Relaxed structures from a DFT study of these cases:
- the reaction O-H* + Ru(EtCp)2 → O-Ru(EtCp)* + EtCpH (Ru(EtCp)2 = bis(ethylcyclopentadienyl)ruthenium) at a full inhibitor layer of butylphosphonic acid (bound by BuPO3H2 + OH* → PC4H10O3* + H2O; 3.3 per nm²), less one molecule per cell, on amorphous HfO2 with 6.7 OH per nm²
- bis(ethylcyclopentadienyl)ruthenium adsorbed on a full inhibitor layer of butylphosphonic acid (bound by BuPO3H2 + OH* → PC4H10O3* + H2O; 3.3 per nm²), less one molecule per cell, on amorphous HfO2 with 6.7 OH per nm²
- the reaction [C4H9O3P]H* + Ru(EtCp)2 → [C4H9O3P]Ru(EtCp)* + EtCpH (Ru(EtCp)2 = bis(ethylcyclopentadienyl)ruthenium) at a full inhibitor layer of butylphosphonic acid (bound by BuPO3H2 + OH* → PC4H10O3* + H2O; 3.3 per nm²), less one molecule per cell, on amorphous HfO2 with 6.7 OH per nm²
- the reaction [C4H10O3P]H* + Ru(EtCp)2 → [C4H10O3P]Ru(EtCp)* + EtCpH (Ru(EtCp)2 = bis(ethylcyclopentadienyl)ruthenium) at a full inhibitor layer of butylphosphonic acid (bound by BuPO3H2 + OH* → PC4H10O3* + H2O; 3.3 per nm²) on amorphous HfO2 with 6.7 OH per nm²
- bis(ethylcyclopentadienyl)ruthenium adsorbed on a full inhibitor layer of butylphosphonic acid (bound by BuPO3H2 + OH* → PC4H10O3* + H2O; 3.3 per nm²) on amorphous HfO2 with 6.7 OH per nm²
- the reaction O-H* + Ru(EtCp)2 → O-Ru(EtCp)* + EtCpH (Ru(EtCp)2 = bis(ethylcyclopentadienyl)ruthenium) at a full inhibitor layer of butylphosphonic acid (bound by BuPO3H2 + OH* → PC4H10O3* + H2O; 3.3 per nm²) on amorphous HfO2 with 6.7 OH per nm²

They can include metastable forms and reference structures, such as a clean host or a free molecule. Learned potentials proposed many of the starting structures, and made any amorphous part.

A slab (C30H68Hf28O71P4Ru), relaxed in r2SCAN+rVV10 with the first 49 atoms held:
202
Lattice="11.0452 0 0 -0.3012 10.8186 0 0 0 35" pbc="T T F"
H 3.936 6.808 6
O 4.147 7.473 6.655
H 0.503 1.544 7.021
H 2.618 3.776 7.005
O 1.034 0.885 7.479
O 1.971 3.436 7.627
H 6.892 8.544 7.691
O 1.544 9.102 7.869
O 9.528 8.735 8.066
Hf 3.057 7.979 8.209
H 4.377 10.627 8.22
O 2.018 6.307 8.3
O 4.565 9.685 8.311
O 6.901 8.257 8.61
Hf -0.088 9.996 8.559
O 10.165 4.413 8.75
Hf 2.333 1.742 8.914
O 4.261 1.958 8.916
Hf 1.026 4.792 8.981
H 6.879 6.044 8.958
O 9.872 0.572 9.287
O 6.962 5.309 9.578
O 7.571 2.533 9.751
Hf 8.725 8.243 9.782
O 1.72 0.124 9.932
Hf 5.617 9.168 10.042
O 1.548 3.061 10.13
Hf 8.717 4.309 10.109
O 3.958 7.954 10.117
Hf 5.618 2.347 10.356
O 9.403 6.454 10.389
O 10.53 9.066 10.431
O 5.564 0.263 10.567
Hf 8.797 1.012 10.78
O 7.66 9.826 10.836
O 0.983 5.385 10.872
O 5.046 4.194 10.951
O 6.887 7.56 10.973
O 9.74 2.813 11.216
Hf 6.206 5.764 11.69
O 1.466 8.172 11.661
Hf 0.733 10.249 11.7
Hf -0.152 6.857 11.828
Hf 0.517 3.438 11.92
O 7.726 4.499 11.956
O 4.279 2.079 12.061
O 6.846 1.814 12.203
Hf 3.387 7.977 12.179
O 5.192 9.052 12.168
O 9.933 0.155 12.274
O 0.977 1.447 12.306
O 4.206 6.095 12.372
O 10.35 5.022 12.643
O 2.813 10.145 12.572
Hf 5.159 0.305 12.67
Hf 7.396 8.702 12.727
Hf 4.022 4.006 12.761
O 9.406 8.078 12.758
O 2.138 3.769 13.175
O 6.742 6.883 13.4
O 6.687 10.454 13.498
Hf 7.438 3.091 13.656
O 0.431 9.873 13.692
O 0.369 6.876 13.937
Hf 10.816 1.052 13.965
O 5.614 4.075 13.978
O 8.873 1.752 14.24
O 0.005 3.113 14.186
O 3.081 8.034 14.237
O 8.197 4.863 14.51
O 4.402 0.256 14.56
Hf 10.207 5.054 14.674
Hf 10.171 8.553 14.721
Hf 2.251 10.081 14.71
O 7.97 8.749 14.792
O 1.635 1.111 15.015
H 4.738 6.981 14.968
Hf 7.935 0.139 15.138
O 6.571 1.794 15.129
O 3.246 5.095 15.055
Hf 1.867 3.318 15.253
Hf 7.402 6.658 15.318
Hf 1.92 6.81 15.412
O 9.662 10.533 15.43
O 5.312 6.575 15.636
O 3.782 2.725 15.715
O 9.494 6.804 15.698
O 0.874 5.088 15.783
O 0.947 8.621 15.8
Hf 4.942 4.491 16.078
Hf 4.993 1.173 16.307
O 9.606 3.844 16.455
O 6.876 5.147 16.709
O 3.231 10.14 16.676
O 6.316 10.57 16.714
H 10.128 0.85 16.886
H 7.528 4.453 16.884
H 6.322 9.648 17.025
O 0.827 2.807 17.068
O 7.297 7.896 17.187
O 5.779 2.864 17.331
H 9.434 6.569 17.32
P 10.395 2.979 17.416
O 2.556 6.956 17.361
O 9.745 1.517 17.502
H 0.786 10.061 17.813
O 4.022 4.952 17.854
H 1.377 0.937 18.203
P 3.037 10.498 18.179
O 4.142 0.98 18.287
H 5.501 2.922 18.253
O 9.132 6.53 18.278
P 3.423 6.251 18.413
P 7.924 7.507 18.508
C 1.299 10.731 18.515
H 9.514 9.196 18.845
H 10.371 4.736 18.901
O 4.525 7.211 18.872
H 4.035 8.495 18.941
C 10.153 3.674 19.038
O 3.593 9.444 19.145
H 9.075 3.636 19.243
H 5.953 6.904 19.217
H 7.884 9.763 19.189
H 1.382 5.604 19.361
C 8.579 8.937 19.355
O 6.942 6.791 19.473
H 6.035 0.058 19.627
H 8.255 1.576 19.661
C 2.367 5.797 19.798
H 0.978 3.131 19.941
C 0.844 10.456 19.947
H 3.988 2.915 19.961
H -0.212 10.743 20.019
H 6.123 4.593 20.112
H 0.877 9.378 20.132
C -0.085 3.129 20.205
H 2.736 4.849 20.195
H 10.688 2.089 20.414
C 6.607 0.324 20.503
C 7.771 1.153 20.529
H 2.18 7.84 20.501
H 10.629 7.616 20.603
H 1.917 1.426 20.859
C 4.506 3.22 20.86
C 5.641 4.089 20.938
H 9.226 6.613 20.865
C 2.279 6.834 20.922
C 8.801 8.723 20.855
H 2.979 0.044 21.011
C 1.927 0.348 21.043
H -0.12 5.038 21.159
C 9.705 7.542 21.187
H 4.386 6.975 21.347
H 7.829 8.589 21.339
H 9.222 9.642 21.272
C 10.733 3.998 21.438
H 1.365 6.648 21.492
Ru 6.182 2.103 21.674
H 9.671 3.956 21.708
C 6.007 10.759 21.845
C 8.185 1.282 21.893
C 3.453 6.813 21.893
H 7.822 5.336 22.108
C 4.194 2.789 22.189
H 5.184 10.131 22.155
H 9.034 1.844 22.257
C 6.043 4.188 22.311
H 3.531 5.819 22.346
C 1.342 0.04 22.413
H 1.614 3.731 22.39
H 0.289 0.334 22.465
H 3.396 2.12 22.469
H 3.24 8.872 22.524
C 0.553 3.628 22.631
H 1.093 9.788 22.618
C 7.273 0.544 22.717
C 10.023 7.459 22.672
H 0.385 2.596 22.945
C 7.125 5.039 22.895
H 10.638 6.588 22.908
H 6.173 6.994 22.857
C 3.287 7.875 22.971
H 10.556 8.349 23.012
C 5.136 3.387 23.078
H 1.874 0.554 23.217
H 9.107 7.384 23.259
H 0.344 4.272 23.488
H 2.36 7.723 23.532
H 7.694 4.447 23.619
C 6.557 6.28 23.587
H 4.113 7.866 23.684
H 7.546 9.066 24.117
C 7.373 0.358 24.196
H 5.169 3.257 24.151
H 7.317 6.78 24.189
H 8.964 10.11 24.177
H 5.735 6.007 24.252
H 6.369 0.222 24.609
H 7.778 1.268 24.648
C 7.949 9.979 24.559
H 8.006 9.839 25.64

A slab (C30H68Hf28O71P4Ru), relaxed in r2SCAN+rVV10 with the first 49 atoms held:
202
Lattice="11.0452 0 0 -0.3012 10.8186 0 0 0 35" pbc="T T F"
H 3.936 6.808 6
O 4.147 7.473 6.655
H 0.503 1.544 7.021
H 2.618 3.776 7.005
O 1.034 0.885 7.479
O 1.971 3.436 7.627
H 6.892 8.544 7.691
O 1.544 9.102 7.869
O 9.528 8.735 8.066
Hf 3.057 7.979 8.209
H 4.377 10.627 8.22
O 2.018 6.307 8.3
O 4.565 9.685 8.311
O 6.901 8.257 8.61
Hf -0.088 9.996 8.559
O 10.165 4.413 8.75
Hf 2.333 1.742 8.914
O 4.261 1.958 8.916
Hf 1.026 4.792 8.981
H 6.879 6.044 8.958
O 9.872 0.572 9.287
O 6.962 5.309 9.578
O 7.571 2.533 9.751
Hf 8.725 8.243 9.782
O 1.72 0.124 9.932
Hf 5.617 9.168 10.042
O 1.548 3.061 10.13
Hf 8.717 4.309 10.109
O 3.958 7.954 10.117
Hf 5.618 2.347 10.356
O 9.403 6.454 10.389
O 10.53 9.066 10.431
O 5.564 0.263 10.567
Hf 8.797 1.012 10.78
O 7.66 9.826 10.836
O 0.983 5.385 10.872
O 5.046 4.194 10.951
O 6.887 7.56 10.973
O 9.74 2.813 11.216
Hf 6.206 5.764 11.69
O 1.466 8.172 11.661
Hf 0.733 10.249 11.7
Hf -0.152 6.857 11.828
Hf 0.517 3.438 11.92
O 7.726 4.499 11.956
O 4.279 2.079 12.061
O 6.846 1.814 12.203
Hf 3.387 7.977 12.179
O 5.192 9.052 12.168
O 9.942 0.152 12.266
O 0.982 1.45 12.309
O 4.202 6.094 12.369
O 10.356 5.021 12.646
O 2.816 10.145 12.575
Hf 5.153 0.304 12.672
Hf 7.393 8.704 12.729
Hf 4.016 4.007 12.763
O 9.406 8.075 12.76
O 2.133 3.758 13.186
O 6.741 6.883 13.397
O 6.684 10.456 13.505
Hf 7.442 3.093 13.652
O 0.441 9.872 13.691
O 0.373 6.872 13.937
Hf 10.819 1.051 13.957
O 5.614 4.073 13.973
O 8.874 1.749 14.223
O -0.002 3.112 14.204
O 3.088 8.038 14.237
O 8.208 4.867 14.493
O 4.399 0.262 14.566
Hf 10.213 5.062 14.681
Hf 10.175 8.546 14.719
Hf 2.253 10.078 14.719
O 7.968 8.747 14.794
O 1.626 1.11 15.03
O 3.25 5.093 15.044
H 4.742 7 14.983
Hf 7.939 0.145 15.14
O 6.579 1.803 15.143
Hf 1.858 3.313 15.265
Hf 7.407 6.658 15.312
Hf 1.931 6.808 15.407
O 9.669 10.517 15.403
O 5.318 6.58 15.64
O 3.77 2.722 15.725
O 9.495 6.807 15.706
O 0.883 5.089 15.795
O 0.954 8.617 15.798
Hf 4.944 4.492 16.068
Hf 4.998 1.172 16.317
O 9.586 3.904 16.492
H 10.123 0.815 16.731
O 6.891 5.127 16.674
O 3.242 10.126 16.693
O 6.313 10.561 16.7
H 7.553 4.432 16.808
H 6.311 9.638 17.009
O 0.772 2.804 17.089
O 7.289 7.879 17.199
O 9.662 1.482 17.297
O 5.751 2.873 17.336
O 2.612 6.98 17.333
P 10.327 2.94 17.395
H 9.468 6.607 17.378
H 1.329 0.771 17.787
O 4.057 4.966 17.854
H 0.816 9.86 18.069
H 5.402 2.964 18.23
P 3.037 10.498 18.193
O 4.186 0.952 18.309
O 9.198 6.636 18.343
P 3.394 6.23 18.421
P 7.886 7.482 18.529
C 1.296 10.767 18.458
H 8.019 4.233 18.758
H 8.94 9.575 18.83
H 7.998 2.495 18.962
C 9.969 3.38 19.092
H 1.499 5.036 19.12
O 4.43 7.161 19.056
H 3.941 8.499 19.055
H 5.941 6.795 19.235
O 3.511 9.446 19.204
C 8.455 3.417 19.336
H 10.409 4.363 19.28
O 6.931 6.628 19.404
H 6.48 9.98 19.364
C 8.362 8.913 19.487
C 2.216 5.674 19.65
H 10.462 2.658 19.749
H 1 7.46 19.689
H 1.772 2.314 19.82
C 1.16 0.253 19.89
H 0.076 0.419 19.877
C 7.191 9.657 20.131
H 8.426 0.771 20.244
H 2.762 5.028 20.347
H 9.054 8.542 20.251
H 6.068 4.343 20.392
C 1.517 6.805 20.401
C 1.849 1.466 20.511
H 1.026 10.19 20.52
H 2.921 1.265 20.61
H 6.162 2.589 20.616
C 8.065 3.616 20.795
H 6.653 8.975 20.798
C 7.955 0.056 20.927
H 10.699 5.859 20.925
H 2.271 7.427 20.895
C 6.552 3.55 20.968
H 8.431 4.586 21.146
H 7.069 0.558 21.327
H 8.548 2.854 21.419
C 0.52 6.29 21.437
H 5.396 7.094 21.517
H 9.6 10.26 21.694
H 0.205 2.078 21.797
C 1.268 1.831 21.869
H 10.678 8.228 21.85
H 6.261 3.675 22.013
H 0.978 5.472 22.006
H 3.922 8.889 22.112
C 8.611 10.535 22.065
H 8.012 7.146 22.193
H 2.402 9.787 22.176
H 1.779 2.692 22.305
C 5.839 6.65 22.396
C 0.065 7.383 22.394
H 3.933 10.633 22.351
H 1.36 1 22.574
C 3.402 9.713 22.604
H 9.049 0.571 22.732
H 3.55 4.68 22.667
H 8.231 9.7 22.66
H 3.156 6.383 22.78
C 7.22 6.669 22.752
H 0.909 7.771 22.97
H 10.359 7.023 23.1
C 3.666 5.569 23.304
C 5.122 5.901 23.381
H 6.078 10.423 23.424
C 7.369 5.932 23.965
C 3.339 9.495 24.11
Ru 6.056 7.638 24.329
H 2.706 8.631 24.338
C 5.929 9.818 24.305
C 6.078 5.458 24.353
H 1.929 5.109 24.512
H 8.293 5.758 24.496
C 2.994 5.312 24.645
H 2.852 10.359 24.583
C 4.676 9.284 24.747
H 3.433 4.451 25.152
H 5.863 4.865 25.229
C 6.944 9.42 25.228
H 7.992 9.671 25.166
H 3.103 6.178 25.3
C 4.932 8.557 25.954
C 6.326 8.639 26.25
H 4.188 8.04 26.543
H 6.824 8.192 27.097

A slab (C30H68Hf28O71P4Ru), relaxed in r2SCAN+rVV10 with the first 49 atoms held:
202
Lattice="11.0452 0 0 -0.3012 10.8186 0 0 0 35" pbc="T T F"
H 3.936 6.808 6
O 4.147 7.473 6.655
H 0.503 1.544 7.021
H 2.618 3.776 7.005
O 1.034 0.885 7.479
O 1.971 3.436 7.627
H 6.892 8.544 7.691
O 1.544 9.102 7.869
O 9.528 8.735 8.066
Hf 3.057 7.979 8.209
H 4.377 10.627 8.22
O 2.018 6.307 8.3
O 4.565 9.685 8.311
O 6.901 8.257 8.61
Hf -0.088 9.996 8.559
O 10.165 4.413 8.75
Hf 2.333 1.742 8.914
O 4.261 1.958 8.916
Hf 1.026 4.792 8.981
H 6.879 6.044 8.958
O 9.872 0.572 9.287
O 6.962 5.309 9.578
O 7.571 2.533 9.751
Hf 8.725 8.243 9.782
O 1.72 0.124 9.932
Hf 5.617 9.168 10.042
O 1.548 3.061 10.13
Hf 8.717 4.309 10.109
O 3.958 7.954 10.117
Hf 5.618 2.347 10.356
O 9.403 6.454 10.389
O 10.53 9.066 10.431
O 5.564 0.263 10.567
Hf 8.797 1.012 10.78
O 7.66 9.826 10.836
O 0.983 5.385 10.872
O 5.046 4.194 10.951
O 6.887 7.56 10.973
O 9.74 2.813 11.216
Hf 6.206 5.764 11.69
O 1.466 8.172 11.661
Hf 0.733 10.249 11.7
Hf -0.152 6.857 11.828
Hf 0.517 3.438 11.92
O 7.726 4.499 11.956
O 4.279 2.079 12.061
O 6.846 1.814 12.203
Hf 3.387 7.977 12.179
O 5.192 9.052 12.168
O 9.943 0.151 12.265
O 0.98 1.45 12.309
O 4.202 6.095 12.368
O 10.357 5.021 12.649
O 2.816 10.146 12.574
Hf 5.153 0.304 12.671
Hf 7.393 8.704 12.729
Hf 4.014 4.008 12.765
O 9.407 8.077 12.76
O 2.131 3.756 13.187
O 6.744 6.882 13.398
O 6.684 10.456 13.504
Hf 7.443 3.095 13.649
O 0.442 9.872 13.691
O 0.373 6.871 13.938
Hf 10.82 1.051 13.957
O 5.617 4.078 13.969
O 8.875 1.749 14.22
O -0.003 3.111 14.208
O 3.091 8.04 14.235
O 8.21 4.866 14.499
O 4.398 0.263 14.564
Hf 10.215 5.061 14.686
Hf 10.176 8.547 14.719
Hf 2.254 10.078 14.719
O 7.968 8.747 14.794
O 1.628 1.108 15.029
O 3.251 5.097 15.033
H 4.744 7.006 14.982
Hf 7.939 0.148 15.138
O 6.58 1.806 15.141
Hf 1.856 3.309 15.267
Hf 7.41 6.66 15.314
Hf 1.934 6.808 15.401
O 9.669 10.516 15.402
O 5.32 6.585 15.638
O 3.774 2.727 15.71
O 9.497 6.808 15.707
O 0.887 5.087 15.8
O 0.956 8.618 15.796
Hf 4.944 4.497 16.06
Hf 4.996 1.178 16.31
O 9.591 3.909 16.505
H 10.115 0.81 16.73
O 6.887 5.134 16.679
O 3.25 10.126 16.695
O 6.303 10.559 16.688
H 7.545 4.437 16.821
H 6.296 9.635 16.991
O 0.769 2.785 17.086
O 7.291 7.883 17.201
O 9.648 1.48 17.287
O 5.752 2.878 17.329
O 2.629 6.998 17.316
P 10.326 2.932 17.399
H 9.467 6.608 17.385
O 4.038 4.959 17.84
H 1.298 0.688 17.855
H 0.868 9.767 18.131
H 5.398 2.971 18.221
P 3.065 10.494 18.197
O 4.166 0.979 18.297
O 9.194 6.637 18.348
P 3.39 6.23 18.407
P 7.891 7.498 18.534
C 1.322 10.691 18.51
H 8.062 4.276 18.768
H 9.042 9.537 18.836
H 7.976 2.54 18.982
H 1.435 5.12 19.049
H 3.978 8.497 19.05
C 9.979 3.352 19.103
O 4.432 7.144 19.054
H 5.943 6.81 19.248
O 3.625 9.473 19.198
H 6.607 10.12 19.169
C 8.468 3.447 19.349
H 10.46 4.308 19.321
O 6.936 6.666 19.429
C 8.386 8.932 19.475
C 2.179 5.696 19.612
H 10.438 2.593 19.743
H 1.143 7.591 19.674
H 1.667 2.253 19.834
C 1.23 0.149 19.962
H 0.135 0.215 20.006
C 7.218 9.766 20.004
H 8.65 0.762 20.191
H 2.672 4.998 20.297
H 9.004 8.551 20.295
H 6.117 4.456 20.417
C 1.529 6.846 20.379
C 1.833 1.427 20.536
H 2.919 1.317 20.606
H 6.156 2.703 20.649
H 6.569 9.134 20.622
H 1.213 10.116 20.59
H 10.581 6.1 20.667
C 7.989 0.15 20.816
C 8.092 3.667 20.808
H 7.12 0.775 21.038
C 6.58 3.651 20.993
H 2.295 7.359 20.973
H 8.493 4.628 21.151
C 0.394 6.379 21.287
H 8.555 2.895 21.434
H 5.011 7.024 21.459
H 0.173 1.921 21.848
H 0.696 5.469 21.82
H 10.796 8.388 21.783
C 1.255 1.765 21.903
H 9.349 10.111 21.945
H 6.3 3.789 22.039
C 8.388 10.601 22.118
H 5.228 10.398 22.184
H 4.384 1.8 22.294
H 1.702 2.671 22.317
C -0.015 7.448 22.29
H 7.527 7.558 22.292
H 3.502 10.18 22.35
C 5.474 6.665 22.368
H 1.432 0.954 22.614
H 3.595 4.251 22.624
H 2.882 5.853 22.564
H 8.888 0.67 22.722
H 7.77 9.921 22.711
C 6.803 6.944 22.807
H 10.153 7.151 22.869
C 4.392 10.543 22.874
H 0.799 7.654 22.99
C 4.554 1.213 23.198
C 3.491 5.191 23.185
C 4.848 5.804 23.328
H 5.462 1.591 23.674
H 3.721 1.39 23.883
C 7.008 6.267 24.05
C 4.608 9.728 24.111
H 1.781 4.493 24.319
Ru 5.379 7.693 24.278
C 5.804 5.562 24.369
H 2.643 8.7 24.413
C 2.773 4.913 24.499
H 7.906 6.292 24.649
H 6.7 10.264 24.709
C 3.642 8.902 24.774
C 5.788 9.729 24.927
H 3.325 4.2 25.113
H 2.661 5.836 25.072
H 5.641 4.962 25.252
C 4.223 8.394 25.978
C 5.553 8.91 26.073
H 3.747 7.732 26.687
H 6.259 8.703 26.863

A slab (C16H50Hf28O71P4), relaxed in r2SCAN+rVV10 with the first 49 atoms held:
169
Lattice="11.0452 0 0 -0.3012 10.8186 0 0 0 32.5" pbc="T T F"
H 3.936 6.808 6
O 4.147 7.473 6.655
H 0.503 1.544 7.021
H 2.618 3.776 7.005
O 1.034 0.885 7.479
O 1.971 3.436 7.627
H 6.892 8.544 7.691
O 1.544 9.102 7.869
O 9.528 8.735 8.066
Hf 3.057 7.979 8.209
H 4.377 10.627 8.22
O 2.018 6.307 8.3
O 4.565 9.685 8.312
O 6.901 8.257 8.61
Hf -0.088 9.996 8.559
O 10.165 4.413 8.75
Hf 2.333 1.742 8.914
O 4.261 1.958 8.916
Hf 1.026 4.792 8.981
H 6.879 6.044 8.958
O 9.872 0.572 9.287
O 6.962 5.309 9.578
O 7.571 2.533 9.751
Hf 8.725 8.243 9.782
O 1.72 0.124 9.932
Hf 5.617 9.168 10.042
O 1.548 3.061 10.13
Hf 8.717 4.309 10.109
O 3.958 7.954 10.117
Hf 5.618 2.347 10.356
O 9.403 6.454 10.389
O 10.53 9.066 10.431
O 5.564 0.263 10.567
Hf 8.797 1.012 10.78
O 7.66 9.826 10.836
O 0.983 5.385 10.872
O 5.046 4.194 10.951
O 6.887 7.56 10.973
O 9.74 2.813 11.216
Hf 6.206 5.764 11.69
O 1.466 8.172 11.661
Hf 0.733 10.249 11.7
Hf -0.152 6.857 11.828
Hf 0.517 3.438 11.92
O 7.726 4.499 11.956
O 4.279 2.079 12.061
O 6.846 1.814 12.203
Hf 3.387 7.977 12.179
O 5.192 9.052 12.168
O 9.941 0.152 12.267
O 0.981 1.449 12.309
O 4.202 6.094 12.369
O 10.356 5.022 12.648
O 2.816 10.145 12.575
Hf 5.153 0.304 12.671
Hf 7.394 8.704 12.729
Hf 4.016 4.008 12.763
O 9.407 8.077 12.761
O 2.133 3.757 13.186
O 6.743 6.882 13.398
O 6.685 10.456 13.502
Hf 7.443 3.094 13.65
O 0.44 9.872 13.692
O 0.372 6.873 13.939
Hf 10.82 1.051 13.957
O 5.616 4.075 13.97
O 8.875 1.749 14.222
O -0.003 3.112 14.204
O 3.088 8.037 14.236
O 8.208 4.867 14.497
O 4.399 0.263 14.564
Hf 10.213 5.063 14.684
Hf 10.175 8.547 14.72
Hf 2.253 10.078 14.719
O 7.968 8.748 14.795
O 1.63 1.109 15.026
O 3.25 5.094 15.041
H 4.743 6.995 14.975
Hf 7.938 0.147 15.137
O 6.579 1.805 15.14
Hf 1.858 3.312 15.264
Hf 7.409 6.659 15.314
Hf 1.932 6.808 15.407
O 9.669 10.519 15.406
O 5.318 6.579 15.635
O 3.773 2.724 15.717
O 9.495 6.81 15.709
O 0.884 5.087 15.795
O 0.955 8.617 15.798
Hf 4.946 4.493 16.063
Hf 4.996 1.174 16.311
O 9.59 3.904 16.496
H 10.113 0.814 16.737
O 6.891 5.131 16.679
O 3.246 10.129 16.692
O 6.308 10.559 16.693
H 7.549 4.432 16.812
H 6.301 9.633 16.992
O 0.773 2.793 17.083
O 7.277 7.88 17.199
O 9.657 1.484 17.305
O 5.756 2.873 17.332
O 2.612 6.976 17.332
P 10.331 2.938 17.396
H 9.47 6.643 17.401
H 1.311 0.73 17.832
O 4.058 4.962 17.851
H 0.843 9.813 18.106
H 5.391 2.963 18.221
P 3.053 10.496 18.194
O 4.177 0.967 18.301
P 3.412 6.236 18.414
O 9.204 6.692 18.364
P 7.882 7.526 18.537
C 1.311 10.728 18.49
H 8.069 4.301 18.767
H 8.916 9.638 18.798
H 7.99 2.567 18.997
O 4.46 7.172 19.019
H 3.981 8.497 19.038
C 9.992 3.386 19.094
H 1.523 5.067 19.172
O 3.571 9.456 19.195
H 10.467 4.353 19.282
H 5.948 6.833 19.263
H 6.462 10.057 19.259
C 8.484 3.478 19.352
O 6.943 6.683 19.441
C 8.332 8.987 19.461
H 10.464 2.647 19.747
C 2.254 5.709 19.674
H 1.082 7.52 19.665
H 1.72 2.28 19.833
C 1.206 0.192 19.936
H 0.114 0.299 19.96
C 7.136 9.733 20.057
H 8.409 0.821 20.22
H 9.007 8.641 20.25
H 6.154 4.502 20.421
H 2.805 5.078 20.38
C 1.576 6.871 20.397
C 1.845 1.444 20.531
H 2.925 1.295 20.621
H 1.144 10.145 20.564
H 6.182 2.76 20.716
H 6.565 9.047 20.691
C 8.128 3.712 20.814
C 7.858 0.134 20.872
H 10.77 5.91 20.912
H 2.34 7.484 20.887
C 6.618 3.716 21.02
H 8.548 4.671 21.138
H 6.953 0.663 21.181
H 8.591 2.939 21.438
C 0.553 6.407 21.428
H 10.66 8.347 21.622
H 0.182 1.985 21.821
H 9.381 10.238 21.834
C 1.257 1.792 21.891
H 6.352 3.886 22.065
H 1.007 5.654 22.081
C 8.395 10.624 22.101
H 1.726 2.681 22.317
C 0.02 7.562 22.264
H 1.393 0.97 22.598
H 8.857 0.693 22.714
H 7.901 9.873 22.724
H 10.274 7.244 22.944
H 0.817 8.014 22.86
